Relaxed structures: Pnma SrGd2O4(001) on Cmcm Sr2Ta2O7(010)

2 cells of SrGd2O4(001) on 3 of Sr2Ta2O7(010), with [010] along [10-1]; the film is strained by +0.6% and −3.3% in the plane and +1.0% along its normal. The learned potential PET-MAD placed the film on the substrate, for up to three pairs of terminations. DFT then relaxed up to 6 Å on each side of the interface, with the rest of the substrate held and the rest of the film rigid, and the same atoms of each slab alone.

The interface (32 Gd, 148 O, 40 Sr and 24 Ta atoms), relaxed in r2SCAN+rVV10:
244
Lattice="3.9549 5.6893 0 -7.9098 5.6893 0 0 0 64" pbc="T T F"
O -1.976 2.858 7.354
O 1.979 2.858 7.354
O -5.932 5.657 7.366
O -1.977 5.657 7.366
O 1.978 5.657 7.366
O -1.976 8.547 7.354
Sr -3.955 4.257 7.86
Sr 0 4.257 7.86
Sr -3.955 9.946 7.86
Ta -5.931 7.107 8.473
Ta -1.976 7.107 8.473
Ta 1.979 7.107 8.473
O 0 1.422 8.836
O -3.955 7.112 8.836
O 0 7.112 8.836
O -1.98 2.824 10.195
O -5.933 5.72 10.203
O -1.978 5.72 10.203
O 1.977 5.72 10.203
O -5.935 8.513 10.195
O -1.98 8.513 10.195
Sr 0.005 1.424 11.439
Ta -5.928 4.268 11.427
Ta -1.973 4.268 11.427
Ta 1.982 4.268 11.427
Sr -3.95 7.113 11.439
Sr 0.005 7.113 11.439
O -3.955 4.267 11.636
O 0 4.267 11.636
O -3.955 9.956 11.636
O -1.977 2.845 12.917
O 1.977 2.845 12.917
O -5.932 5.689 12.917
O -1.977 5.689 12.917
O 1.977 5.689 12.917
O -1.977 8.534 12.917
O 0 1.422 14.198
O -3.955 7.112 14.198
O 0 7.112 14.198
Ta -1.977 1.422 14.414
Sr -3.955 4.267 14.372
Sr 0 4.267 14.372
Ta -5.932 7.112 14.414
Ta -1.977 7.112 14.414
Sr -3.955 9.956 14.372
O -1.977 2.893 15.622
O 1.977 2.893 15.622
O -5.932 5.641 15.622
O -1.977 5.641 15.622
O 1.977 5.641 15.622
O -1.977 8.582 15.622
O -3.955 4.267 16.982
O 0 4.267 16.982
O -3.955 9.956 16.982
Ta -5.932 4.267 17.268
Ta -1.977 4.267 17.268
Ta 1.977 4.267 17.268
O -1.977 2.907 18.539
O 1.977 2.907 18.539
O -5.932 5.627 18.539
O -1.977 5.627 18.539
O 1.977 5.627 18.539
O -1.977 8.596 18.539
Sr 0 1.422 18.705
Sr -3.955 7.112 18.705
Sr 0 7.112 18.705
Sr -5.932 4.267 20.721
Sr -1.977 4.267 20.721
Sr 1.977 4.267 20.721
O 0 0.062 20.887
O 0 2.783 20.887
O -3.955 5.751 20.887
O 0 5.751 20.887
O -3.955 8.472 20.887
O 0 8.472 20.887
Ta 0 1.422 22.159
Ta -3.955 7.112 22.159
Ta 0 7.112 22.159
O -1.977 1.422 22.445
O -5.932 7.112 22.445
O -1.977 7.112 22.445
O 0 0.048 23.805
O 0 2.796 23.805
O -3.955 5.737 23.805
O 0 5.737 23.805
O -3.955 8.486 23.805
O 0 8.486 23.805
Ta -3.955 4.267 25.013
Ta 0 4.267 25.013
Ta -3.955 9.956 25.013
Sr -1.977 1.422 25.055
Sr -5.932 7.112 25.055
Sr -1.977 7.112 25.055
O -5.932 4.267 25.228
O -1.977 4.267 25.228
O 1.977 4.267 25.228
O 0 0 26.51
O -3.955 2.845 26.51
O 0 2.845 26.51
O -3.955 5.689 26.51
O 0 5.689 26.51
O -3.955 8.534 26.51
O -1.993 1.448 27.807
O -1.972 7.106 27.751
O -5.925 7.08 27.851
Ta -0.009 1.416 28.015
Sr -1.977 4.243 27.995
Sr -5.937 4.286 27.972
Sr 1.975 4.256 28.011
Ta -3.946 7.117 27.99
Ta -0.004 7.108 27.986
O 0.008 2.902 29.189
O -0.072 5.672 29.238
O 3.875 5.652 29.217
O -3.863 8.594 29.177
O -0.122 8.553 29.241
O -3.802 5.718 29.281
O -5.907 4.544 30.521
O -2.016 4.122 30.607
O 1.993 4.14 30.63
Ta -3.924 9.962 30.933
Ta -3.99 4.244 30.968
Ta 0.004 4.186 30.953
Sr -1.94 6.945 30.995
Sr -5.898 7.108 31.765
Sr 1.907 7.103 31.923
O -3.613 8.436 31.902
O -0.101 5.666 32.032
O -0.016 2.78 32.074
O 3.896 5.66 32.098
O -0.287 8.507 32.081
O -3.829 5.616 32.196
O -6.193 6.771 34.05
O -4.415 9.551 34.207
O -1.897 1.395 34.294
Sr -2.575 8.267 34.631
O 0.117 4.208 34.657
Sr -4.455 5.374 34.745
Gd -0.131 0.15 34.923
Gd 1.815 2.997 35.173
Gd -1.742 3.395 35.32
Gd 0.195 6.264 35.264
O -4.113 2.973 35.403
O -2.115 5.822 35.352
O -6.375 4.651 36.349
O -4.343 7.434 36.438
O 0.167 1.943 36.613
O 2.23 4.907 36.643
O -0.129 6.538 37.428
O -2.1 3.7 37.454
Gd -4.369 3.177 37.742
Gd -2.41 6.052 37.725
Gd -6.044 6.505 37.821
Gd -4.047 9.376 37.801
Sr -1.681 1.238 38.3
Sr 0.276 4.121 38.31
O -4.367 5.297 38.683
O -2.383 8.151 38.69
O -5.58 8.317 39.041
O -7.516 5.436 39.088
O -3.602 2.626 39.851
O -1.624 5.471 39.851
O -0.44 2.468 40.275
O 1.538 5.313 40.275
Sr -5.655 4.118 40.643
Sr -3.677 6.963 40.643
Gd -2.114 3.693 41.113
Gd -0.137 6.538 41.113
Gd -0.397 0.286 41.151
Gd 1.58 3.131 41.151
O -6.087 6.578 41.518
O -4.11 9.422 41.518
O -3.747 4.803 42.288
O -1.77 7.648 42.288
O -2.629 1.976 42.671
O -0.651 4.821 42.671
O 1.686 3.045 43.44
O 3.663 5.89 43.44
Gd -4.264 3.084 43.844
Gd -2.286 5.929 43.844
Gd -5.982 6.49 43.808
Gd -4.005 9.335 43.808
Sr -0.723 2.664 44.315
Sr 1.255 5.509 44.315
O -5.938 4.31 44.682
O -3.961 7.154 44.682
O -2.776 4.152 45.107
O -0.799 6.997 45.107
O -6.733 6.999 45.898
O -4.755 9.844 45.898
O -1.983 1.466 46.326
O -0.006 4.311 46.326
Sr -4.677 5.51 46.691
Sr -2.699 8.354 46.691
Gd -0.308 0.239 47.162
Gd 1.669 3.084 47.162
Gd -2.026 3.645 47.199
Gd -0.049 6.49 47.199
O -2.269 5.891 47.566
O -0.291 8.735 47.566
O -6.584 4.82 48.334
O -4.607 7.665 48.334
O 0.208 1.958 48.718
O 2.186 4.803 48.718
O -2.131 3.734 49.487
O -0.154 6.578 49.487
Gd -4.351 3.133 49.855
Gd -2.374 5.977 49.855
Gd -6.069 6.537 49.892
Gd -4.091 9.382 49.892
Sr -1.7 1.27 50.363
Sr 0.278 4.115 50.363
O -4.394 5.313 50.731
O -2.416 8.158 50.731
O -7.557 5.471 51.154
O -5.58 8.316 51.154
O -3.602 2.626 51.947
O -1.624 5.471 51.947
O -0.408 2.459 52.344
O 1.57 5.303 52.344
Sr -5.621 4.085 52.743
Sr -3.643 6.929 52.743
Gd -0.399 0.333 53.226
Gd 1.578 3.177 53.226
Gd -2.103 3.691 53.17
Gd -0.126 6.535 53.17
O -6.075 6.556 53.551
O -4.098 9.401 53.551
O -3.706 4.833 54.333
O -1.729 7.678 54.333
O -2.45 1.808 54.57
O -0.472 4.652 54.57
O -0.177 0.161 55.61
O 1.8 3.006 55.61
Gd -5.723 6.27 55.677
Gd -3.745 9.114 55.677
Gd -4.127 2.991 55.991
Gd -2.15 5.836 55.991
Sr -0.617 2.608 56.115
Sr 1.36 5.452 56.115
O -5.854 4.249 56.4
O -3.877 7.093 56.4
O -2.375 3.885 56.886
O -0.397 6.73 56.886

The strained slab of Pnma SrGd2O4(001) alone (32 Gd, 64 O and 16 Sr atoms), relaxed in r2SCAN+rVV10:
112
Lattice="3.9549 5.6893 0 -7.9098 5.6893 0 0 0 35.84" pbc="T T F"
O -6.21 6.628 6.452
O -4.232 9.473 6.452
O -1.813 1.322 6.852
O 0.164 4.167 6.852
Gd -0.088 0.072 7.339
Gd 1.889 2.916 7.339
Sr -4.471 5.36 7.251
Sr -2.494 8.205 7.251
Gd -1.65 3.321 7.698
Gd 0.327 6.165 7.698
O -4.046 2.926 7.769
O -2.069 5.771 7.769
O -6.316 4.569 8.804
O -4.339 7.414 8.804
O 0.267 1.954 8.997
O 2.244 4.798 8.997
O -2.04 3.637 9.858
O -0.062 6.482 9.858
Gd -4.308 3.126 10.149
Gd -2.33 5.97 10.15
Gd -6.011 6.481 10.21
Gd -4.033 9.325 10.21
Sr -1.627 1.196 10.695
Sr 0.351 4.04 10.695
O -4.317 5.251 11.072
O -2.34 8.095 11.072
O -7.493 5.403 11.471
O -5.516 8.248 11.471
O -3.549 2.57 12.253
O -1.571 5.415 12.253
O -0.387 2.413 12.677
O 1.591 5.257 12.677
Sr -5.602 4.063 13.045
Sr -3.624 6.907 13.045
Gd -2.061 3.638 13.515
Gd -0.084 6.482 13.515
Gd 1.633 3.075 13.553
Gd 3.61 5.92 13.553
O -6.034 6.522 13.92
O -4.057 9.367 13.92
O -3.694 4.748 14.69
O -1.717 7.592 14.69
O -2.576 1.921 15.073
O -0.598 4.766 15.073
O 1.738 2.99 15.842
O 3.716 5.834 15.842
Gd -4.211 3.029 16.247
Gd -2.233 5.873 16.247
Gd -5.929 6.435 16.21
Gd -3.952 9.28 16.21
Sr -0.67 2.608 16.717
Sr 1.308 5.453 16.717
O -5.885 4.254 17.084
O -3.908 7.099 17.084
O -2.723 4.097 17.509
O -0.745 6.941 17.509
O -6.68 6.944 18.3
O -4.702 9.788 18.3
O -1.93 1.411 18.728
O 0.047 4.255 18.728
Sr -4.624 5.454 19.094
Sr -2.646 8.299 19.094
Gd -0.255 0.184 19.564
Gd 1.722 3.028 19.564
Gd -1.973 3.59 19.601
Gd 0.004 6.434 19.601
O -2.216 5.835 19.968
O -0.238 8.68 19.968
O -6.531 4.765 20.737
O -4.554 7.609 20.737
O 0.261 1.902 21.121
O 2.239 4.747 21.121
O -2.078 3.678 21.889
O -0.101 6.523 21.889
Gd -2.321 5.922 22.257
Gd -6.016 6.482 22.294
Gd -0.343 8.767 22.257
Gd -4.038 9.327 22.294
Sr -1.647 1.215 22.765
Sr 0.331 4.059 22.765
O -4.341 5.258 23.134
O -2.363 8.102 23.134
O -7.504 5.416 23.556
O -5.527 8.26 23.556
O -3.549 2.57 24.349
O -1.571 5.415 24.349
O -0.355 2.403 24.746
O 1.623 5.248 24.746
Sr -5.568 4.029 25.145
Sr -3.59 6.874 25.145
Gd -0.346 0.277 25.628
Gd 1.631 3.122 25.628
Gd -2.05 3.635 25.573
Gd -0.072 6.48 25.573
O -6.022 6.501 25.953
O -4.045 9.346 25.953
O -3.653 4.778 26.735
O -1.676 7.622 26.735
O -2.397 1.752 26.972
O -0.419 4.597 26.972
O -0.124 0.106 28.012
O 1.853 2.95 28.012
Gd -5.67 6.214 28.079
Gd -3.692 9.059 28.079
Gd -4.074 2.936 28.393
Gd -2.096 5.781 28.393
Sr -0.564 2.552 28.518
Sr 1.413 5.397 28.518
O -5.801 4.193 28.802
O -3.824 7.038 28.802
O -2.322 3.829 29.288
O -0.344 6.674 29.288
